Relaxed surfaces of HfB12 (Fm-3m)

Miller indices refer to the conventional cell with roughly a = 7.4 Å. A slab's termination, or an adsorbate's site, needn't be the most stable one. Unless it was free, the lattice is the bulk crystal's, which may come from another functional.

A (311) slab (60 B and 5 Hf atoms), relaxed in r2SCAN with the first 21 atoms held:
65
Lattice="5.2135 0 0 -2.6067 8.6456 0 0 0 25.4017" pbc="T T F"
B -0.837 7.074 11.233
B 0.837 7.074 11.233
B 0.885 2.877 11.946
B 4.328 2.877 11.946
B 0 0.029 11.987
B -1.722 5.739 11.987
B 1.722 5.739 11.987
Hf 2.607 0.786 12.344
B 0 1.543 12.701
B -0.885 4.478 12.701
B 0.885 4.478 12.701
B -1.722 7.341 12.742
B 1.722 7.341 12.742
B 1.77 3.144 13.456
B 3.443 3.144 13.456
B 0.885 1.81 14.21
B 4.328 1.81 14.21
B 0 4.745 14.21
B -0.885 7.593 14.169
B 0.885 7.593 14.169
Hf 2.607 5.502 14.567
B 3.556 1.865 7.543
B -0.914 4.756 7.548
B 1.989 2.38 7.582
B 0.63 5.184 7.749
B -0.129 7.842 7.77
B 3.243 3.557 7.942
B 1.047 6.731 8.135
Hf 5.028 0.079 8.157
B 2.359 0.791 8.191
B 1.521 3.821 8.308
B -0.672 6.327 8.283
B 0.814 2.337 8.99
B 4.358 2.374 8.995
B 2.58 3.986 9.738
B -1.619 6.697 9.709
B 1.841 6.907 9.688
B 1.619 1.004 9.772
B 3.389 1.067 9.763
Hf -0.007 4.682 10.286
B -1.809 8.335 10.426
B 1.725 2.605 10.521
B 3.493 2.694 10.487
B 2.576 5.482 10.473
B 1.651 8.452 10.508
B 3.512 0.547 14.922
B -0.947 3.472 14.932
B 1.731 0.542 15.028
B 0.855 3.373 14.977
B -0.042 6.254 14.966
B -1.811 7.802 15.676
B 1.724 7.862 15.736
B 3.356 3.862 16.303
B 0.941 6.377 16.443
B 2.815 0.859 16.526
B 1.724 3.379 16.485
Hf 0.064 1.615 16.557
B -0.798 6.649 16.779
B 0.483 7.834 17.054
B -1.064 8.421 17.116
B 3.031 2.451 17.234
B 1.846 5.118 17.174
B 3.503 5.289 17.356
B 0.612 3.908 17.605
B -0.993 3.598 17.775

A (331) slab (84 B and 7 Hf atoms), relaxed in r2SCAN with the first 34 atoms held:
91
Lattice="5.2135 0 0 2.6067 11.3625 0 0 0 27.1118" pbc="T T F"
B 1.77 4.784 11.729
B 3.443 4.784 11.729
B 2.607 8.564 11.697
B 2.607 1.004 11.76
B 4.328 6.206 12.303
B 6.099 6.206 12.303
B 3.492 9.986 12.272
B 6.935 9.986 12.272
Hf 5.213 1.196 12.574
B 3.492 7.549 12.846
B 6.935 7.549 12.846
B 0.885 3.769 12.877
B 4.328 3.769 12.877
B 2.607 1.388 13.389
B 4.377 8.97 13.42
B 6.05 8.97 13.42
B 5.213 5.19 13.452
B 1.722 2.809 13.963
B 3.492 2.809 13.963
B 3.492 10.392 13.994
B 6.935 10.392 13.994
Hf 2.607 5.382 14.266
B 1.722 0.373 14.537
B 3.492 0.373 14.537
B 3.492 7.955 14.569
B 6.935 7.955 14.569
B 0.837 1.794 15.112
B 4.377 1.794 15.112
B 5.213 5.574 15.08
B 2.607 9.377 15.143
B 1.722 3.215 15.686
B 3.492 3.215 15.686
B 4.328 6.996 15.655
B 6.099 6.996 15.655
Hf 0.218 0.125 7.875
B 4.514 2.424 7.912
B 0.887 2.629 7.963
B 2.494 0.141 8.257
B 5.122 3.798 8.48
B 4.616 7.685 8.673
B 6.211 8.014 8.719
B 7.178 9.325 8.697
B 3.563 1.391 8.837
B 1.852 1.638 8.883
B 3.602 9.14 8.969
B 3.476 6.724 9.337
B 6.229 10.696 9.291
Hf 2.616 4.084 9.395
B 1.82 6.628 9.432
B 4.477 10.48 9.543
B 5.147 4.433 9.997
B 2.44 8.189 9.983
B 0.958 0.597 10.07
B 4.48 0.607 10.111
B 3.522 2.006 10.612
B 1.77 2.056 10.616
B 6.125 5.756 10.559
B 4.339 5.863 10.575
B 0.883 3.394 11.145
B 4.325 3.369 11.149
Hf 5.175 8.443 11.119
B 6.114 10.914 11.138
B 4.371 10.932 11.228
Hf 5.234 9.571 15.777
B 1.764 0.652 16.195
B 4.328 4.586 16.234
B 6.146 4.633 16.231
B 3.524 0.8 16.27
B 2.472 2.129 16.799
B 2.601 9.792 16.751
B 1.765 6.09 17.024
B 3.487 6.084 17.112
B 3.617 11.029 17.33
B 7.012 11.192 17.318
B 4.37 7.681 17.422
Hf 5.285 2.436 17.497
B 6.137 7.569 17.487
B 4.243 4.726 18.021
B 3.638 9.159 17.972
B 6.05 4.927 18.051
B 4.981 6.289 18.111
B 6.931 9.013 18.056
B 2.124 2.184 18.533
B 1.786 3.834 18.805
B 6.298 10.384 18.816
B 4.514 10.456 18.793
B 1.107 0.601 18.96
B 3.408 3.467 19.019
B 4.586 0.5 19.052
B 3.706 1.898 19.325
B 2.811 0.426 19.366

A (100) slab (72 B and 6 Hf atoms), relaxed in r2SCAN with the first 26 atoms held:
78
Lattice="7.373 0 0 0 7.373 0 0 0 24.8078" pbc="T T F"
B 1.252 0 11.186
B 6.121 0 11.186
B 0 1.252 11.186
B 3.686 2.435 11.186
B 2.435 3.686 11.186
B 4.938 3.686 11.186
B 3.686 4.938 11.186
B 0 6.121 11.186
B 2.435 0 12.37
B 4.938 0 12.37
B 3.686 1.252 12.37
B 0 2.435 12.37
B 1.252 3.686 12.37
B 6.121 3.686 12.37
B 0 4.938 12.37
B 3.686 6.121 12.37
Hf 0 0 13.621
B 2.435 1.252 13.621
B 4.938 1.252 13.621
B 1.252 2.435 13.621
B 6.121 2.435 13.621
Hf 3.686 3.686 13.621
B 1.252 4.938 13.621
B 6.121 4.938 13.621
B 2.435 6.121 13.621
B 4.938 6.121 13.621
B 2.853 0 7.686
B 4.52 0 7.686
B 3.686 1.388 7.69
B 0 2.3 7.678
B 0.836 3.686 7.679
B 6.537 3.686 7.679
B 0 5.073 7.678
B 3.686 5.985 7.69
B 0 0.931 8.517
B 3.686 2.763 8.515
B 3.686 4.61 8.515
B 0 6.442 8.517
B 1.451 0 8.682
B 5.922 0 8.682
B 2.23 3.686 8.68
B 5.143 3.686 8.68
B 1.235 1.256 9.911
B 6.138 1.256 9.911
B 2.45 2.434 9.912
B 4.923 2.434 9.912
B 2.45 4.939 9.912
B 4.923 4.939 9.912
B 1.235 6.117 9.911
B 6.138 6.117 9.911
Hf 3.686 0 10.212
Hf 0 3.686 10.197
B 2.367 0 14.894
B 5.006 0 14.894
B 3.686 1.198 14.873
B 0 2.365 14.895
B 1.193 3.686 14.867
B 6.18 3.686 14.867
B 0 5.008 14.895
B 3.686 6.175 14.873
B 3.686 2.43 15.978
B 2.411 3.686 15.983
B 4.962 3.686 15.983
B 3.686 4.943 15.978
B 1.346 0 16.327
B 6.027 0 16.327
B 0 1.339 16.318
B 0 6.034 16.318
Hf 3.686 0 16.971
Hf 0 3.686 16.969
B 1.511 1.518 17.148
B 5.862 1.518 17.148
B 1.511 5.855 17.148
B 5.862 5.855 17.148
B 2.684 2.695 17.376
B 4.689 2.695 17.376
B 2.684 4.678 17.376
B 4.689 4.678 17.376

A (210) slab (84 B and 7 Hf atoms), relaxed in r2SCAN with the first 34 atoms held:
91
Lattice="7.373 0 0 -3.6865 8.2432 0 0 0 26.5405" pbc="T T F"
Hf 0 0 11.326
B 0 2.738 11.296
B 3.686 5.506 11.357
B 2.435 1.12 11.886
B 4.938 1.12 11.886
B -1.252 3.857 11.856
B 1.252 3.857 11.856
B 0 6.564 11.886
B 1.252 2.178 12.415
B 6.121 2.178 12.415
B 0 4.977 12.415
B -1.252 7.683 12.446
B 1.252 7.683 12.446
B 3.686 6.035 12.944
B 3.686 0.56 13.006
Hf 3.686 3.297 12.975
B 0 1.618 13.535
B -1.252 4.417 13.535
B 1.252 4.417 13.535
B -2.435 7.154 13.504
B 2.435 7.154 13.504
B 0 0.031 14.064
B 1.252 2.738 14.095
B 6.121 2.738 14.095
B -2.435 5.475 14.064
B 2.435 5.475 14.064
B 3.686 1.089 14.593
Hf 0 6.595 14.624
B 0 3.857 14.654
B 2.435 2.208 15.153
B 4.938 2.208 15.153
B 3.686 4.915 15.183
B -2.435 7.714 15.183
B 2.435 7.714 15.183
B 0.765 6.342 8.071
B -0.747 6.367 8.095
B 3.694 5.025 8.186
Hf 3.687 1.756 8.44
B 0.001 0.116 8.646
B -2.222 5.76 8.575
B 2.235 5.753 8.57
B 1.407 2.733 8.716
B 5.967 2.731 8.714
B 1.314 1.118 8.935
B 6.06 1.116 8.934
B 2.504 3.946 9.018
B 4.877 3.947 9.019
B 3.69 6.691 8.965
B -0.005 7.562 9.543
B 0 2.302 9.619
Hf 0.002 4.834 9.894
B 2.497 0.568 10.101
B 4.874 0.564 10.1
B 3.689 3.362 10.252
B -2.494 6.171 10.297
B 2.492 6.167 10.293
B 3.687 1.734 10.782
B 2.404 4.445 10.778
B 4.972 4.448 10.778
B -1.272 7.187 10.79
B 1.269 7.183 10.786
B 2.43 0.529 15.713
B 4.943 0.529 15.712
B -2.4 6.029 15.687
B 2.399 6.029 15.687
B 3.687 3.331 15.814
Hf 0 1.616 16.104
B -0.001 4.262 16.248
B 3.686 7.09 16.276
B -1.171 5.534 16.691
B 1.171 5.534 16.691
B 3.687 0.142 16.987
B 2.387 2.865 17.019
B 4.985 2.866 17.022
B 0 6.732 17.327
B 2.243 1.094 17.399
B 5.13 1.094 17.398
B -1.198 4.056 17.564
B 1.197 4.055 17.563
Hf 3.685 5.078 17.59
B 3.686 1.886 17.732
B 3.687 7.3 17.966
B -1.009 5.819 18.445
B 1.009 5.819 18.444
B 1.177 0.395 18.564
B 6.197 0.396 18.562
B -2.206 6.971 18.67
B 2.206 6.971 18.668
B 0 4.505 19.004
B 0.001 1.396 19.163
B 0.001 2.994 19.216

A (331) slab (84 B and 7 Hf atoms), relaxed in r2SCAN:
91
Lattice="5.2135 0 0 2.6067 11.3625 0 0 0 26.9032" pbc="T T F"
B 2.403 0.594 7.572
B 4.907 4.344 7.764
B 1.975 2.099 8.034
B 6.235 5.242 8.081
B 4.761 5.906 8.191
B 3.634 1.554 8.3
B 1.103 3.481 8.369
B 4.415 3.015 8.616
Hf 5.209 8.373 8.732
B 4.413 10.898 8.702
B 6.122 11.257 8.726
B 3.732 4.685 9.065
B 2.481 8.57 9.109
B 2.083 4.713 9.186
B 2.373 1.024 9.397
B 6.129 6.1 9.695
B 3.486 9.937 9.685
B 6.927 10.058 9.661
B 4.354 6.289 9.787
Hf 5.222 1 10.218
B 4.569 3.524 10.283
B 6.919 7.502 10.276
B 3.471 7.617 10.299
B 1.091 3.899 10.376
B 5.074 5.114 10.849
B 4.379 8.991 10.929
B 6.07 8.981 10.885
B 2.475 1.419 10.995
B 3.632 2.694 11.442
B 1.892 2.966 11.547
B 3.495 10.392 11.501
B 6.946 10.434 11.457
Hf 2.619 5.601 11.695
B 3.512 0.417 12.045
B 6.929 7.909 12.031
B 1.755 0.332 12.131
B 3.475 7.958 12.052
B 5.144 5.534 12.504
B 0.93 1.798 12.56
B 4.462 1.78 12.644
B 2.573 9.374 12.637
B 6.069 6.941 13.093
B 4.292 6.98 13.126
B 1.737 3.206 13.249
B 3.506 3.215 13.152
Hf 5.213 9.568 13.452
B 6.083 4.568 13.654
B 1.751 0.834 13.81
B 3.529 0.794 13.778
B 4.314 4.559 13.751
B 1.677 5.976 14.343
B 3.359 5.995 14.259
B 2.64 9.763 14.266
B 2.676 2.24 14.399
B 6.065 7.442 14.773
B 4.308 7.358 14.858
B 3.498 11.228 14.873
B 6.952 11.179 14.851
Hf 5.202 2.173 15.208
B 5.929 4.808 15.357
B 3.481 8.703 15.447
B 6.932 8.745 15.402
B 4.188 5.081 15.461
B 5.345 6.355 15.908
B 6.048 10.146 15.974
B 4.357 10.156 16.018
B 2.746 2.661 16.054
B 1.516 3.876 16.527
B 4.35 0.158 16.605
B 0.901 0.272 16.628
B 3.251 4.25 16.62
Hf 2.598 6.775 16.685
B 3.466 1.485 17.116
B 1.691 1.674 17.208
B 3.5 9.079 17.242
B 6.941 9.2 17.219
B 5.447 6.751 17.506
B 5.737 3.062 17.717
B 4.088 3.09 17.838
B 2.732 10.567 17.794
B 4.305 7.88 18.177
B 6.014 8.239 18.201
Hf 5.218 10.764 18.171
B 3.405 4.76 18.287
B 1.503 4.294 18.534
B 4.186 6.22 18.603
B 3.059 1.868 18.712
B 1.586 2.532 18.822
B 5.846 5.676 18.869
B 2.913 3.43 19.139
B 5.417 7.18 19.331

A (211) slab (84 B and 7 Hf atoms), relaxed in r2SCAN with the first 36 atoms held:
91
Lattice="5.2135 0 0 0 12.7704 0 0 0 25.535" pbc="T T F"
B 0.837 2.128 11.021
B 4.377 2.128 11.021
B 0.885 6.385 11.049
B 4.328 6.385 11.049
Hf 2.607 8.514 11.021
B 0.885 10.642 10.993
B 4.328 10.642 10.993
B 1.722 0.683 11.532
B 3.492 0.683 11.532
B 0 9.197 11.504
B 2.607 3.574 12.043
B 0.885 12.087 12.015
B 4.328 12.087 12.015
Hf 0 4.257 12.526
B 1.722 6.385 12.498
B 3.492 6.385 12.498
B 1.77 10.642 12.526
B 3.443 10.642 12.526
B 1.722 2.128 12.554
B 3.492 2.128 12.554
B 2.607 4.94 13.009
B 0.885 9.197 13.037
B 4.328 9.197 13.037
B 1.722 7.83 13.52
B 3.492 7.83 13.52
B 0 12.087 13.548
Hf 2.607 0 14.031
B 0.885 2.128 14.003
B 4.328 2.128 14.003
B 0.837 6.385 14.031
B 4.377 6.385 14.031
B 0.885 10.642 14.059
B 4.328 10.642 14.059
B 0 0.683 14.514
B 1.722 4.94 14.542
B 3.492 4.94 14.542
B 5.033 3.498 7.609
B 2.666 10.603 7.561
B 1.137 6.145 7.972
B 4.319 10.835 8.047
B 4.388 2.147 8.145
B 0.786 2.316 8.108
B 4.76 6.661 8.117
B 0.959 10.874 8.088
Hf 2.538 4.147 8.261
B 1.668 9.298 8.279
B 5.086 4.992 8.369
B 3.424 9.346 8.497
B 0.833 7.797 8.587
B 4.297 7.988 8.941
B 2.379 11.951 8.935
B 3.466 2.006 9.5
B 1.717 2.108 9.466
B 3.498 6.439 9.474
B 1.819 6.476 9.536
B 1.749 10.513 9.599
B 3.509 10.791 9.575
Hf 5.195 0.089 9.715
B 2.512 0.605 9.93
B 0.873 4.99 9.932
B 4.29 4.95 9.981
B 1.704 3.588 10.484
B 3.468 3.558 10.494
B 0.036 7.854 10.468
B 0.914 3.568 15.017
B 4.36 3.553 15.053
B 2.61 7.862 15.079
Hf 0.053 8.547 15.321
B 1.748 10.579 15.447
B 3.44 2.094 15.536
B 1.764 2.159 15.589
B 1.733 6.393 15.572
B 3.497 6.435 15.589
B 3.487 10.683 15.564
B 1.057 0.559 15.989
B 2.489 9.205 16.123
B 4.515 0.717 16.398
B 2.038 11.978 16.425
B 0.141 3.53 16.605
Hf 2.793 4.366 16.802
B 3.674 12.035 16.768
B 0.533 1.839 16.876
B 4.398 6.173 16.973
B 1.057 10.435 17.019
B 4.185 2.315 17.09
B 0.919 6.392 17.102
B 4.605 10.574 17.073
B 0.109 4.961 17.436
B 3.409 9.744 17.727
B 1.41 7.749 17.799
B 1.944 9.219 17.895

A (311) slab (60 B and 5 Hf atoms), relaxed in r2SCAN with the first 26 atoms held:
65
Lattice="5.2135 0 0 -2.6067 8.6456 0 0 0 26.1152" pbc="T T F"
B -0.837 7.074 11.233
B 0.837 7.074 11.233
B 0.885 2.877 11.946
B 4.328 2.877 11.946
B 0 0.029 11.987
B -1.722 5.739 11.987
B 1.722 5.739 11.987
Hf 2.607 0.786 12.344
B 0 1.543 12.701
B -0.885 4.478 12.701
B 0.885 4.478 12.701
B -1.722 7.341 12.742
B 1.722 7.341 12.742
B 1.77 3.144 13.456
B 3.443 3.144 13.456
B 0.885 1.81 14.21
B 4.328 1.81 14.21
B 0 4.745 14.21
B -0.885 7.593 14.169
B 0.885 7.593 14.169
Hf 2.607 5.502 14.567
B 1.722 0.548 14.924
B 3.492 0.548 14.924
B 0 6.258 14.924
B -0.885 3.411 14.965
B 0.885 3.411 14.965
B 0.926 4.811 7.552
B 3.027 2.405 7.718
B -0.618 5.209 7.734
B 0.008 7.914 7.736
B 1.991 3.691 8.005
B 2.673 0.851 8.133
B -1.07 6.731 8.136
B 0.669 6.432 8.245
Hf 2.573 8.526 8.227
B 3.689 3.832 8.266
B 1 2.385 8.861
B 4.478 2.362 8.906
B 3.585 1.041 9.698
B 1.784 1.057 9.7
B 2.636 4.003 9.736
B 1.633 6.756 9.7
B -1.821 6.872 9.702
Hf 0.037 4.703 10.299
B 3.547 2.643 10.482
B 1.736 2.67 10.473
B 2.613 5.498 10.474
B -1.681 8.45 10.5
B 1.753 8.373 10.461
B -1.765 7.826 15.697
B 1.735 7.821 15.697
B 3.365 3.742 16.267
B 2.703 0.839 16.528
Hf -0.04 1.67 16.522
B 1.689 3.426 16.477
B 0.85 6.453 16.517
B -0.909 6.498 16.561
B 2.913 2.415 17.215
B 1.716 5.175 17.24
B 3.389 5.215 17.227
B 0.982 8.046 17.298
B -0.951 8.178 17.274
B 0.536 3.943 17.601
B 2.635 8.166 17.716
B -1.067 3.574 17.778

A (100) slab (24 B and 2 Hf atoms), relaxed in RPBE with the first 13 atoms held:
26
Lattice="5.2537 0 0 0 5.2537 0 0 0 21.1686" pbc="T T F"
B 3.234 3.234 6.329
B 3.622 1.644 6.398
B 2.026 2.026 6.362
B 1.644 3.622 6.398
B 4.574 0.687 7.289
B 0.687 4.574 7.289
B 1.032 1.032 7.408
B 4.224 4.224 7.4
B 1.784 0 8.704
B 3.47 0 8.704
B 0 1.784 8.704
Hf 2.627 2.627 8.704
B 0 3.47 8.704
B 0.899 0.899 9.932
B 4.348 0.919 9.955
B 0.919 4.348 9.955
B 4.363 4.363 9.984
B 1.797 1.797 11.059
B 3.558 1.73 11.287
B 1.73 3.558 11.287
B 3.633 3.633 11.361
Hf 0.065 0.065 12.069
B 4.669 2.567 12.287
B 2.567 4.669 12.287
B 2.375 1.088 12.546
B 1.088 2.375 12.546

A (100) slab (24 B and 2 Hf atoms), relaxed in RPBE with the first 13 atoms held:
26
Lattice="5.2537 0 0 0 5.2537 0 0 0 21.1686" pbc="T T F"
B 2.375 1.084 6.118
B 1.084 2.375 6.118
B 4.664 2.566 6.384
B 2.566 4.664 6.384
Hf 0.056 0.056 6.588
B 3.625 3.625 7.325
B 3.56 1.718 7.38
B 1.718 3.56 7.38
B 1.801 1.801 7.603
B 0.892 0.892 8.704
B 4.362 0.892 8.704
B 0.892 4.362 8.704
B 4.362 4.362 8.704
Hf 2.673 2.673 9.649
B 3.486 0.004 9.991
B 5.223 1.774 9.99
B 0.004 3.486 9.991
B 1.774 5.223 9.99
B 1.039 1.039 11.221
B 4.228 4.228 11.26
B 4.605 0.665 11.401
B 0.665 4.605 11.401
B 3.627 1.653 12.206
B 2.042 2.042 12.182
B 3.23 3.23 12.245
B 1.653 3.627 12.206

A (100) slab with N added as an adsorbate (24 B, 2 Hf and 1 N atoms), relaxed in RPBE with the first 13 atoms held:
27
Lattice="5.2537 0 0 0 5.2537 0 0 0 21.1686" pbc="T T F"
B 3.234 3.234 6.329
B 3.622 1.644 6.398
B 2.026 2.026 6.362
B 1.644 3.622 6.398
B 4.574 0.687 7.289
B 0.687 4.574 7.289
B 1.032 1.032 7.408
B 4.224 4.224 7.4
B 1.784 0 8.704
B 3.47 0 8.704
B 0 1.784 8.704
Hf 2.627 2.627 8.704
B 0 3.47 8.704
B 4.328 0.898 9.931
B 0.889 0.893 10.008
B 0.901 4.35 9.988
B 4.34 4.373 9.954
B 3.451 1.768 11.094
B 3.449 3.486 11.086
B 1.656 1.684 11.355
B 1.651 3.568 11.367
Hf 5.088 0 12.102
B 0.638 2.617 12.341
B 4.127 2.629 12.479
B 2.9 1.287 12.669
B 2.917 3.961 12.677
N 3.241 0 13.238

A (100) slab with N added as an adsorbate (24 B, 2 Hf and 1 N atoms), relaxed in RPBE with the first 13 atoms held:
27
Lattice="5.2537 0 0 0 5.2537 0 0 0 21.1686" pbc="T T F"
B 3.234 3.234 6.329
B 3.622 1.644 6.398
B 2.026 2.026 6.362
B 1.644 3.622 6.398
B 4.574 0.687 7.289
B 0.687 4.574 7.289
B 1.032 1.032 7.408
B 4.224 4.224 7.4
B 1.784 0 8.704
B 3.47 0 8.704
B 0 1.784 8.704
Hf 2.627 2.627 8.704
B 0 3.47 8.704
B 4.337 4.336 9.914
B 0.879 0.88 10.002
B 4.333 0.893 9.979
B 0.894 4.333 9.979
B 3.457 3.454 11.06
B 1.684 1.686 11.29
B 3.525 1.697 11.32
B 1.698 3.526 11.318
Hf 5.163 5.163 12.096
B 2.618 0.736 12.52
B 0.739 2.625 12.522
B 4.174 2.905 12.527
B 2.905 4.179 12.523
N 1.337 1.341 13.044

A (100) slab (24 B and 2 Hf atoms), relaxed in RPBE with the first 13 atoms held:
26
Lattice="5.2537 0 0 0 5.2537 0 0 0 21.1686" pbc="T T F"
B 3.234 3.234 6.329
B 3.622 1.644 6.398
B 2.026 2.026 6.362
B 1.644 3.622 6.398
B 4.574 0.687 7.289
B 0.687 4.574 7.289
B 1.032 1.032 7.408
B 4.224 4.224 7.4
B 1.784 0 8.704
B 3.47 0 8.704
B 0 1.784 8.704
Hf 2.627 2.627 8.704
B 0 3.47 8.704
B 4.329 0.91 9.925
B 4.347 4.364 9.946
B 0.881 0.89 9.997
B 0.902 4.342 9.97
B 3.453 1.75 11.135
B 3.455 3.508 11.119
B 1.644 1.657 11.355
B 1.648 3.593 11.358
Hf 5.154 5.248 12.081
B 0.519 2.629 12.236
B 2.843 0.875 12.466
B 2.849 4.37 12.472
B 4.085 2.641 12.569

A (100) slab with H added as an adsorbate (24 B, 1 H and 2 Hf atoms), relaxed in RPBE with the first 13 atoms held:
27
Lattice="5.2537 0 0 0 5.2537 0 0 0 21.1686" pbc="T T F"
B 3.234 3.234 6.329
B 3.622 1.644 6.398
B 2.026 2.026 6.362
B 1.644 3.622 6.398
B 4.574 0.687 7.289
B 0.687 4.574 7.289
B 1.032 1.032 7.408
B 4.224 4.224 7.4
B 1.784 0 8.704
B 3.47 0 8.704
B 0 1.784 8.704
Hf 2.627 2.627 8.704
B 0 3.47 8.704
B 4.354 4.361 9.917
B 0.887 0.887 9.996
B 4.325 0.908 9.965
B 0.901 4.342 9.953
B 3.447 3.465 11.029
B 3.493 1.698 11.302
B 1.703 3.546 11.286
B 1.635 1.62 11.383
Hf 5.19 5.191 12.064
B 0.56 2.685 12.231
B 4.172 2.919 12.512
B 2.907 4.219 12.474
B 2.702 0.721 12.605
H 2.621 1.2 13.715

A (100) slab with H added as an adsorbate (24 B, 1 H and 2 Hf atoms), relaxed in RPBE with the first 13 atoms held:
27
Lattice="5.2537 0 0 0 5.2537 0 0 0 21.1686" pbc="T T F"
B 2.375 1.084 6.118
B 1.084 2.375 6.118
B 4.664 2.566 6.384
B 2.566 4.664 6.384
Hf 0.056 0.056 6.588
B 3.625 3.625 7.325
B 3.56 1.718 7.38
B 1.718 3.56 7.38
B 1.801 1.801 7.603
B 0.892 0.892 8.704
B 4.362 0.892 8.704
B 0.892 4.362 8.704
B 4.362 4.362 8.704
Hf 2.7 2.661 9.698
B 3.483 0.009 9.98
B 5.193 1.788 9.97
B 0.008 3.494 9.998
B 1.783 5.202 9.976
B 1.015 1.073 11.131
B 4.225 4.257 11.23
B 4.613 0.683 11.417
B 0.671 4.621 11.421
B 2.057 2.021 12.137
B 3.27 3.245 12.238
B 3.681 1.671 12.325
B 1.705 3.696 12.262
H 2.64 0.995 12.8

A (100) slab (24 B and 2 Hf atoms), relaxed in RPBE with the first 13 atoms held:
26
Lattice="5.2537 0 0 0 5.2537 0 0 0 21.1686" pbc="T T F"
B 3.234 3.234 6.329
B 3.622 1.644 6.398
B 2.026 2.026 6.362
B 1.644 3.622 6.398
B 4.574 0.687 7.289
B 0.687 4.574 7.289
B 1.032 1.032 7.408
B 4.224 4.224 7.4
B 1.784 0 8.704
B 3.47 0 8.704
B 0 1.784 8.704
Hf 2.627 2.627 8.704
B 0 3.47 8.704
B 4.355 4.356 9.934
B 0.893 0.892 9.985
B 4.337 0.906 9.957
B 0.906 4.337 9.958
B 3.457 3.456 11.06
B 3.526 1.695 11.292
B 1.698 3.525 11.29
B 1.625 1.626 11.359
Hf 5.194 5.19 12.069
B 2.689 0.589 12.296
B 0.59 2.688 12.296
B 2.883 4.167 12.55
B 4.168 2.882 12.551

A (100) slab with OH added as an adsorbate (24 B, 1 H, 2 Hf and 1 O atoms), relaxed in RPBE with the first 13 atoms held:
28
Lattice="5.2537 0 0 0 5.2537 0 0 0 21.1686" pbc="T T F"
B 3.234 3.234 6.329
B 3.622 1.644 6.398
B 2.026 2.026 6.362
B 1.644 3.622 6.398
B 4.574 0.687 7.289
B 0.687 4.574 7.289
B 1.032 1.032 7.408
B 4.224 4.224 7.4
B 1.784 0 8.704
B 3.47 0 8.704
B 0 1.784 8.704
Hf 2.627 2.627 8.704
B 0 3.47 8.704
B 0.903 4.344 9.948
B 4.356 4.355 9.914
B 0.89 0.889 9.991
B 4.325 0.898 9.98
B 3.459 3.448 11.023
B 3.505 1.667 11.349
B 1.718 3.539 11.264
B 1.648 1.617 11.369
Hf 5.209 5.182 12.068
B 0.574 2.67 12.209
B 4.193 2.905 12.492
B 2.909 4.185 12.47
B 2.693 0.673 12.681
O 2.557 1.056 14.058
H 2.626 2.023 14.17

A (100) slab (24 B and 2 Hf atoms), relaxed in RPBE with the first 13 atoms held:
26
Lattice="5.2537 0 0 0 5.2537 0 0 0 21.1686" pbc="T T F"
B 2.375 1.084 6.118
B 1.084 2.375 6.118
B 4.664 2.566 6.384
B 2.566 4.664 6.384
Hf 0.056 0.056 6.588
B 3.625 3.625 7.325
B 3.56 1.718 7.38
B 1.718 3.56 7.38
B 1.801 1.801 7.603
B 0.892 0.892 8.704
B 4.362 0.892 8.704
B 0.892 4.362 8.704
B 4.362 4.362 8.704
Hf 2.679 2.68 9.643
B 3.489 0.004 9.995
B 5.219 1.772 9.992
B 0.005 3.486 9.994
B 1.774 5.221 9.99
B 1.04 1.039 11.22
B 4.229 4.228 11.262
B 4.608 0.663 11.404
B 0.665 4.606 11.404
B 3.629 1.654 12.201
B 2.045 2.042 12.178
B 3.231 3.229 12.247
B 1.656 3.627 12.202

A (100) slab with O added as an adsorbate (24 B, 2 Hf and 1 O atoms), relaxed in RPBE with the first 13 atoms held:
27
Lattice="5.2537 0 0 0 5.2537 0 0 0 21.1686" pbc="T T F"
B 3.234 3.234 6.329
B 3.622 1.644 6.398
B 2.026 2.026 6.362
B 1.644 3.622 6.398
B 4.574 0.687 7.289
B 0.687 4.574 7.289
B 1.032 1.032 7.408
B 4.224 4.224 7.4
B 1.784 0 8.704
B 3.47 0 8.704
B 0 1.784 8.704
Hf 2.627 2.627 8.704
B 0 3.47 8.704
B 4.334 0.9 9.932
B 0.896 0.892 10.008
B 0.91 4.345 9.981
B 4.345 4.372 9.957
B 3.485 1.764 11.115
B 3.477 3.484 11.105
B 1.651 1.687 11.345
B 1.649 3.562 11.344
Hf 5.116 5.248 12.053
B 0.707 2.626 12.437
B 4.145 2.63 12.516
B 2.842 1.31 12.649
B 2.836 3.937 12.651
O 3.137 5.25 13.253

A (100) slab with O added as an adsorbate (24 B, 2 Hf and 1 O atoms), relaxed in RPBE with the first 13 atoms held:
27
Lattice="5.2537 0 0 0 5.2537 0 0 0 21.1686" pbc="T T F"
B 3.234 3.234 6.329
B 3.622 1.644 6.398
B 2.026 2.026 6.362
B 1.644 3.622 6.398
B 4.574 0.687 7.289
B 0.687 4.574 7.289
B 1.032 1.032 7.408
B 4.224 4.224 7.4
B 1.784 0 8.704
B 3.47 0 8.704
B 0 1.784 8.704
Hf 2.627 2.627 8.704
B 0 3.47 8.704
B 0.894 0.894 9.945
B 4.363 4.363 9.947
B 4.344 0.908 9.96
B 0.908 4.344 9.96
B 3.475 3.475 11.062
B 1.662 1.662 11.235
B 3.513 1.708 11.28
B 1.708 3.513 11.28
Hf 5.225 5.225 12.084
B 2.617 0.719 12.324
B 0.719 2.617 12.324
B 4.308 2.749 12.547
B 2.749 4.308 12.547
O 3.625 3.625 13.52

A (100) slab with O added as an adsorbate (24 B, 2 Hf and 1 O atoms), relaxed in RPBE with the first 13 atoms held:
27
Lattice="5.2537 0 0 0 5.2537 0 0 0 21.1686" pbc="T T F"
B 3.234 3.234 6.329
B 3.622 1.644 6.398
B 2.026 2.026 6.362
B 1.644 3.622 6.398
B 4.574 0.687 7.289
B 0.687 4.574 7.289
B 1.032 1.032 7.408
B 4.224 4.224 7.4
B 1.784 0 8.704
B 3.47 0 8.704
B 0 1.784 8.704
Hf 2.627 2.627 8.704
B 0 3.47 8.704
B 4.322 0.906 9.925
B 4.346 4.36 9.949
B 0.874 0.883 10.015
B 0.899 4.345 9.957
B 3.407 1.758 11.062
B 3.431 3.496 11.119
B 1.647 3.606 11.321
B 1.619 1.673 11.389
Hf 5.132 5.246 12.104
B 0.547 2.7 12.236
B 2.829 4.359 12.449
B 2.812 0.829 12.524
B 4.121 2.754 12.636
O 3.605 1.607 13.484
